Relaxed structures from a DFT study of TiCl4 adsorbed on bare Cu2O(111)

They can include metastable forms and reference structures, such as a clean host or a free molecule. Learned potentials proposed many of the starting structures, and made any amorphous part.

A slab (4 Cl, 64 Cu, 32 O and 1 Ti atoms), relaxed in r2SCAN+rVV10 with the first 48 atoms held:
101
Lattice="11.9648 0 0 -5.9824 10.3618 0 0 0 30" pbc="T T F"
O 3.5 1.739 5
O 9.482 1.739 5
O 0.509 6.92 5
O 6.491 6.92 5
Cu -1.04 2.603 5.627
Cu 4.942 2.603 5.627
Cu -4.031 7.784 5.627
Cu 1.951 7.784 5.627
Cu 3.378 0.077 5.687
Cu 9.361 0.077 5.687
Cu 2.124 2.662 5.716
Cu 8.107 2.662 5.716
Cu 0.387 5.258 5.687
Cu 6.369 5.258 5.687
Cu -0.867 7.843 5.716
Cu 5.116 7.843 5.716
O 0.505 3.472 6.111
O 6.487 3.472 6.111
O -2.486 8.653 6.111
O 3.496 8.653 6.111
Cu -2.011 4.684 6.224
Cu 3.971 4.684 6.224
Cu -5.002 9.865 6.224
Cu 0.98 9.865 6.224
O -0.15 0.395 7.472
O 5.833 0.395 7.472
O -3.141 5.576 7.472
O 2.841 5.576 7.472
Cu 0.05 3.676 7.914
Cu 6.032 3.676 7.914
Cu -2.941 8.857 7.914
Cu 3.041 8.857 7.914
Cu 1.334 1.229 8.211
Cu 4.325 1.218 8.158
Cu 7.316 1.229 8.211
Cu 10.307 1.218 8.158
Cu -1.658 6.41 8.211
Cu 1.334 6.399 8.158
Cu 4.325 6.41 8.211
Cu 7.316 6.399 8.158
Cu 2.772 3.872 8.253
Cu 8.754 3.872 8.253
Cu -0.219 9.053 8.253
Cu 5.763 9.053 8.253
O 2.842 2.11 8.836
O 8.824 2.11 8.836
O -0.149 7.291 8.836
O 5.833 7.291 8.836
O -0.286 3.819 9.744
O 2.709 8.957 9.739
O -3.294 9.162 9.724
O 5.819 3.757 9.753
Cu 1.286 4.654 10.294
Cu 7.27 4.766 10.329
Cu -1.738 4.784 10.374
Cu 2.805 7.221 10.39
Cu 4.2 9.816 10.441
Cu -0.31 2.119 10.486
Cu 5.795 2.052 10.474
Cu 4.333 4.605 10.457
Cu -3.282 7.459 10.453
Cu 1.232 9.8 10.482
Cu -1.786 9.934 10.482
Cu -4.796 9.955 10.46
Cu 2.723 2.292 10.641
Cu 8.78 1.891 10.661
Cu 5.769 7.117 10.658
Cu -0.361 7.246 10.662
O 2.814 5.479 11.009
O -3.222 5.709 10.999
O 5.739 0.333 11.173
O 11.633 0.385 11.154
Cu 2.609 0.558 12.538
O 8.79 1.631 12.493
O 2.597 2.423 12.458
Cu 8.565 4.608 12.527
O 5.804 6.964 12.489
O -0.646 7.246 12.492
Cu 1.753 5.577 12.577
Cu 7.201 8.153 12.682
Cu -2.109 8.353 12.692
Cu 4.327 2.963 12.822
Cu 5.991 5.16 12.846
Cu 4.177 7.799 12.791
Cu 2.748 10.191 12.841
Cu 1.002 3.216 12.947
Cu 1.041 7.898 12.874
Cu 11.533 0 12.972
Cu 5.32 0.298 12.981
Cu 7.305 2.605 12.966
Cu 10.144 2.783 12.974
Cu -0.626 5.469 12.994
O 2.637 8.494 13.425
O -3.524 9.296 13.501
O 5.883 3.506 13.555
O -0.535 3.812 13.681
Cl -1.103 10.286 15.045
Cl 5.914 9.982 15.051
Ti -3.598 10.081 15.178
Cl 2.268 1.889 15.662
Cl -3.475 8.668 16.846

A slab (64 Cu and 32 O atoms), relaxed in r2SCAN+rVV10 with the first 48 atoms held:
96
Lattice="11.9648 0 0 -5.9824 10.3618 0 0 0 26" pbc="T T F"
O 3.5 1.739 5
O 9.482 1.739 5
O 0.509 6.92 5
O 6.491 6.92 5
Cu -1.04 2.603 5.627
Cu 4.942 2.603 5.627
Cu -4.031 7.784 5.627
Cu 1.951 7.784 5.627
Cu 3.378 0.077 5.687
Cu 9.361 0.077 5.687
Cu 2.124 2.662 5.716
Cu 8.107 2.662 5.716
Cu 0.387 5.258 5.687
Cu 6.369 5.258 5.687
Cu -0.867 7.843 5.716
Cu 5.116 7.843 5.716
O 0.505 3.472 6.111
O 6.487 3.472 6.111
O -2.486 8.653 6.111
O 3.496 8.653 6.111
Cu -2.011 4.684 6.224
Cu 3.971 4.684 6.224
Cu -5.002 9.865 6.224
Cu 0.98 9.865 6.224
O -0.15 0.395 7.472
O 5.833 0.395 7.472
O -3.141 5.576 7.472
O 2.841 5.576 7.472
Cu 0.05 3.676 7.914
Cu 6.032 3.676 7.914
Cu -2.941 8.857 7.914
Cu 3.041 8.857 7.914
Cu 1.334 1.229 8.211
Cu 4.325 1.218 8.158
Cu 7.316 1.229 8.211
Cu 10.307 1.218 8.158
Cu -1.658 6.41 8.211
Cu 1.334 6.399 8.158
Cu 4.325 6.41 8.211
Cu 7.316 6.399 8.158
Cu 2.772 3.872 8.253
Cu 8.754 3.872 8.253
Cu -0.219 9.053 8.253
Cu 5.763 9.053 8.253
O 2.842 2.11 8.836
O 8.824 2.11 8.836
O -0.149 7.291 8.836
O 5.833 7.291 8.836
O -0.256 3.736 9.737
O 5.752 3.796 9.744
O -3.253 8.969 9.727
O 2.721 8.967 9.739
Cu 1.237 4.693 10.299
Cu 4.253 4.692 10.347
Cu 7.291 4.703 10.276
Cu -4.757 9.906 10.271
Cu -1.731 9.9 10.257
Cu -0.237 2.018 10.449
Cu 5.728 2.075 10.44
Cu -1.728 4.605 10.443
Cu -3.213 7.242 10.402
Cu 2.758 7.239 10.43
Cu 4.212 9.839 10.425
Cu 1.253 9.88 10.421
Cu 2.759 1.758 10.667
Cu 8.706 1.981 10.665
Cu -0.155 7.035 10.669
Cu 5.709 7.03 10.671
O 11.701 0.298 11.129
O 5.717 0.353 11.102
O -3.189 5.526 11.096
O 2.747 5.501 11.06
Cu 2.649 4.03 12.265
O 2.709 1.075 12.433
Cu -0.607 9.336 12.364
Cu 6.12 9.261 12.352
O 8.594 1.87 12.507
O -0.091 6.62 12.489
O 5.568 6.575 12.489
Cu 8.031 4.702 12.642
Cu 8.649 0.044 12.76
Cu 10.235 2.653 12.806
Cu 0.02 4.806 12.822
Cu 4.176 7.748 12.794
Cu 1.315 7.771 12.801
Cu 1.278 2.159 12.873
Cu -3.264 9.636 12.896
Cu 4.085 2.189 12.954
Cu 6.988 2.576 13.016
Cu 5.536 4.798 12.984
Cu -1.707 7.332 12.987
Cu 7.197 7.253 13.015
O 2.755 8.708 13.342
O -0.113 3.13 13.456
O -3.249 7.98 13.645
O 5.42 3.141 13.689
